Relaxed structures: P-3m1 Ag2F(01-11) on Fm-3m TaC(100)

6 cells of Ag2F(01-11) on 12 of TaC(100), with [5-4-13] along [01-2]; the film is strained by +4.0% and +2.5% in the plane and −3.7% along its normal. The learned potential PET-MAD placed the film on the substrate, for up to three pairs of terminations. DFT then relaxed up to 6 Å on each side of the interface, with the rest of the substrate held and the rest of the film rigid, and the same atoms of each slab alone.

The interface (60 Ag, 72 C, 30 F and 72 Ta atoms), relaxed in r2SCAN+rVV10:
234
Lattice="3.1504 9.4512 0 -12.6015 0 0 0 0 38.4" pbc="T T F"
C -12.598 0.003 7.671
C -9.447 0.003 7.671
C -6.297 0.003 7.671
C -3.147 0.003 7.671
C -9.447 3.153 7.671
C -6.297 3.153 7.671
C -3.147 3.153 7.671
C 0.004 3.153 7.671
C -9.447 6.303 7.671
C -6.297 6.303 7.671
C -3.147 6.303 7.671
C 0.004 6.303 7.671
Ta -11.022 1.579 7.893
Ta -7.872 1.579 7.893
Ta -4.721 1.579 7.893
Ta -1.571 1.579 7.893
Ta -11.022 4.73 7.893
Ta -7.872 4.73 7.893
Ta -4.721 4.73 7.893
Ta -1.571 4.73 7.893
Ta -7.872 7.88 7.893
Ta -4.721 7.88 7.893
Ta -1.571 7.88 7.893
Ta 1.579 7.88 7.893
Ta -9.451 0 10.03
Ta -6.3 0 10.03
Ta -3.15 0 10.03
Ta 0 0 10.03
C -11.026 1.576 9.951
C -7.875 1.576 9.951
C -4.725 1.576 9.951
C -1.574 1.576 9.951
Ta -9.451 3.15 10.03
Ta -6.3 3.15 10.03
Ta -3.15 3.15 10.03
Ta 0 3.15 10.03
C -7.875 4.726 9.951
C -4.725 4.726 9.951
C -1.574 4.726 9.951
C 1.576 4.726 9.951
Ta -9.451 6.301 10.03
Ta -6.3 6.301 10.03
Ta -3.15 6.301 10.03
Ta 0 6.301 10.03
C -7.875 7.876 9.951
C -4.725 7.876 9.951
C -1.575 7.876 9.951
C 1.576 7.876 9.951
C -9.451 0 12.202
C -6.301 0 12.202
C -3.15 0 12.202
C 0 0 12.202
Ta -11.026 1.575 12.202
Ta -7.876 1.575 12.202
Ta -4.726 1.575 12.202
Ta -1.575 1.575 12.202
C -9.451 3.15 12.202
C -6.301 3.15 12.202
C -3.15 3.15 12.202
C 0 3.15 12.202
Ta -7.876 4.726 12.202
Ta -4.726 4.726 12.202
Ta -1.575 4.726 12.202
Ta 1.575 4.726 12.202
C -9.451 6.301 12.202
C -6.301 6.301 12.202
C -3.15 6.301 12.202
C 0 6.301 12.202
Ta -7.876 7.876 12.202
Ta -4.726 7.876 12.202
Ta -1.575 7.876 12.202
Ta 1.575 7.876 12.202
C -11.03 1.583 14.4
C -7.87 1.567 14.401
C -4.718 1.568 14.411
C -1.584 1.584 14.408
C -11.024 4.723 14.412
C -7.885 4.736 14.408
C -4.725 4.727 14.403
C -1.565 4.715 14.412
C -7.866 7.865 14.411
C -4.729 7.882 14.414
C -1.583 7.885 14.41
C 1.577 7.872 14.404
Ta -9.471 0.013 14.462
Ta -6.301 0.003 14.46
Ta -9.433 3.143 14.459
Ta 0.007 3.141 14.461
Ta -6.308 3.155 14.456
Ta -3.165 3.166 14.466
Ta -9.466 6.311 14.465
Ta -6.282 6.287 14.464
Ta -3.144 6.295 14.463
Ta -0.009 6.308 14.462
Ta -9.446 9.449 14.457
Ta 0.015 9.436 14.464
Ta -1.538 1.526 16.626
Ta -11.012 1.56 16.627
Ta -7.894 1.594 16.632
Ta -4.76 1.615 16.63
Ta -7.84 4.68 16.631
Ta -4.729 4.726 16.631
Ta 1.573 4.732 16.635
Ta -1.595 4.771 16.634
Ta -1.552 7.841 16.637
Ta -7.901 7.925 16.634
Ta -4.718 7.859 16.638
Ta 1.566 7.884 16.635
C -3.169 0.012 16.684
C -6.295 3.147 16.677
C -3.132 3.14 16.677
C -9.466 3.162 16.67
C -0.005 3.155 16.682
C -9.438 6.293 16.68
C -6.315 6.312 16.687
C -3.165 6.309 16.678
C 0.019 6.293 16.676
C -6.282 9.44 16.675
C -3.15 9.447 16.681
C 3.149 9.449 16.674
Ta -3.156 0.022 18.805
Ta -3.144 3.144 18.767
Ta 0.014 3.141 18.8
Ta -9.441 6.29 18.784
Ta -6.301 6.307 18.812
Ta -3.154 6.285 18.843
Ta 0.007 6.315 18.834
Ta -3.155 9.444 18.8
Ta -9.476 0.027 18.855
C -11.039 1.588 18.861
C -7.866 1.565 18.86
C -4.728 1.577 18.929
C -1.57 1.575 18.909
Ta -9.431 3.138 18.855
Ta -6.294 3.153 18.863
C -11.015 4.723 18.944
C -7.874 4.727 18.893
C -4.727 4.725 18.895
C -1.569 4.724 18.906
C -7.875 7.87 18.9
C -1.58 7.872 18.901
C 1.578 7.874 18.902
Ta 3.136 9.448 18.852
C -4.727 7.883 18.953
F -9.757 0.224 20.877
F -9.201 2.955 20.864
F -6.322 3.267 20.906
F -3.131 6.018 20.925
F -0.075 6.543 20.934
F -9.425 9.288 20.899
Ag -1.175 4.448 21.338
Ag -7.799 7.555 21.422
Ag -5.479 1.175 21.489
Ag -1.999 8.001 21.512
Ag -4.535 8.924 21.481
Ag -7.986 4.909 21.622
Ag -5.435 6.134 21.626
Ag -10.368 6.294 21.58
Ag -0.702 1.855 21.667
Ag -3.313 2.785 21.656
Ag -11.194 3.635 21.698
Ag 0.336 9.406 21.66
F -1.999 6.857 23.628
F -0.05 0.667 23.69
Ag -7.622 1.309 23.677
F -9.943 2.229 23.683
F -7.372 3.795 23.689
F -4.691 5.42 23.701
Ag 0.286 5.963 23.697
F 0.576 8.453 23.726
Ag -7.022 9.262 23.697
Ag -5.096 2.903 23.791
Ag -2.471 4.463 23.801
Ag -9.62 7.699 23.786
Ag -5.063 0.047 23.939
Ag -9.767 4.762 23.91
Ag -7.129 6.44 23.915
Ag -2.492 1.63 23.997
Ag 0.07 3.223 23.985
Ag -4.484 7.901 23.957
Ag -9.534 1.466 26.004
Ag -6.908 3.041 26.004
Ag -4.283 4.616 26.004
Ag -1.658 6.191 26.004
Ag 0.968 7.766 26.004
Ag -9.009 9.341 26.004
F -1.919 0.842 26.093
F 0.707 2.417 26.093
F -9.27 3.993 26.093
F -6.644 5.568 26.093
F -4.019 7.143 26.093
F -1.394 8.718 26.093
Ag -6.907 0.214 26.178
Ag -4.282 1.789 26.178
Ag -1.656 3.364 26.178
Ag 0.969 4.939 26.178
Ag -9.007 6.514 26.178
Ag -6.382 8.09 26.178
Ag -1.456 0.117 28.268
F -3.853 1.092 28.337
Ag -11.432 1.692 28.268
F -1.227 2.667 28.337
Ag -8.806 3.267 28.268
F 1.398 4.242 28.337
Ag -6.181 4.843 28.268
F -8.578 5.818 28.337
Ag -3.556 6.418 28.268
F -5.953 7.393 28.337
Ag -0.93 7.993 28.268
F -3.328 8.968 28.337
Ag -8.819 0.39 28.454
Ag -6.193 1.965 28.454
Ag -3.568 3.54 28.454
Ag -0.943 5.116 28.454
Ag 1.683 6.691 28.454
Ag -8.293 8.266 28.454
Ag -3.32 0.276 30.537
Ag -0.694 1.851 30.537
Ag -10.671 3.426 30.537
Ag -8.045 5.002 30.537
Ag -5.42 6.577 30.537
Ag -2.795 8.152 30.537
Ag -10.693 0.535 30.674
Ag -8.067 2.11 30.674
Ag -5.442 3.685 30.674
Ag -2.816 5.261 30.674
Ag -0.191 6.836 30.674
Ag 2.434 8.411 30.674
F -5.711 1.219 30.752
F -3.085 2.795 30.752
F -0.46 4.37 30.752
F -10.436 5.945 30.752
F -7.811 7.52 30.752
F -5.186 9.095 30.752

The strained slab of P-3m1 Ag2F(01-11) alone (60 Ag and 30 F atoms), relaxed in r2SCAN+rVV10:
90
Lattice="3.1504 9.4512 0 -12.6015 0 0 0 0 22.4" pbc="T T F"
F -10.68 0.557 6.581
Ag -5.777 1.162 6.623
F -8.058 2.139 6.582
Ag -3.152 2.737 6.623
F -5.433 3.713 6.581
Ag -0.525 4.311 6.622
F -2.805 5.285 6.582
Ag -10.505 5.886 6.625
F -0.186 6.866 6.583
Ag -7.879 7.461 6.623
F 2.441 8.438 6.581
Ag -5.25 9.036 6.622
Ag -0.578 1.422 6.767
Ag -10.557 2.994 6.768
Ag -7.929 4.572 6.768
Ag -5.304 6.146 6.767
Ag -2.676 7.722 6.767
Ag -0.052 9.3 6.768
Ag -7.644 1.326 8.841
Ag -5.017 2.903 8.841
Ag -2.393 4.478 8.842
Ag 0.231 6.052 8.841
Ag -9.744 7.627 8.841
Ag -7.118 9.201 8.841
Ag -5.048 0.032 9.018
F 0.024 0.675 8.968
Ag -2.423 1.606 9.017
F -9.952 2.25 8.969
Ag 0.202 3.181 9.018
F -7.326 3.825 8.969
Ag -9.774 4.755 9.018
F -4.703 5.401 8.969
Ag -7.15 6.33 9.017
F -2.078 6.978 8.97
Ag -4.522 7.906 9.017
F 0.549 8.552 8.968
Ag -9.546 1.495 11.117
Ag -6.921 3.07 11.117
Ag -4.295 4.645 11.117
Ag -1.67 6.22 11.117
Ag 0.955 7.796 11.117
Ag -9.021 9.371 11.117
F -1.931 0.871 11.206
F 0.694 2.447 11.206
F -9.282 4.022 11.206
F -6.657 5.597 11.206
F -4.031 7.172 11.206
F -1.406 8.747 11.206
Ag -6.919 0.243 11.291
Ag -4.294 1.818 11.291
Ag -1.669 3.393 11.291
Ag 0.957 4.968 11.291
Ag -9.02 6.544 11.291
Ag -6.394 8.119 11.291
Ag -1.468 0.146 13.381
Ag -11.444 1.721 13.381
Ag -8.819 3.297 13.381
Ag -6.193 4.872 13.381
Ag -3.568 6.447 13.381
Ag -0.943 8.022 13.381
F -3.865 1.121 13.451
F -1.24 2.696 13.451
F 1.385 4.272 13.451
F -8.591 5.847 13.451
F -5.965 7.422 13.451
F -3.34 8.997 13.451
Ag -8.831 0.419 13.568
Ag -6.205 1.994 13.568
Ag -3.58 3.57 13.568
Ag -0.955 5.145 13.568
Ag 1.671 6.72 13.568
Ag -8.306 8.295 13.568
Ag -3.332 0.305 15.65
Ag -0.707 1.88 15.65
Ag -10.683 3.456 15.65
Ag -8.058 5.031 15.65
Ag -5.432 6.606 15.65
Ag -2.807 8.181 15.65
Ag -10.705 0.564 15.787
Ag -8.079 2.139 15.787
Ag -5.454 3.715 15.787
Ag -2.829 5.29 15.787
Ag -0.203 6.865 15.787
Ag 2.422 8.44 15.787
F -5.723 1.249 15.865
F -3.098 2.824 15.865
F -0.472 4.399 15.865
F -10.449 5.974 15.865
F -7.823 7.549 15.865
F -5.198 9.125 15.865
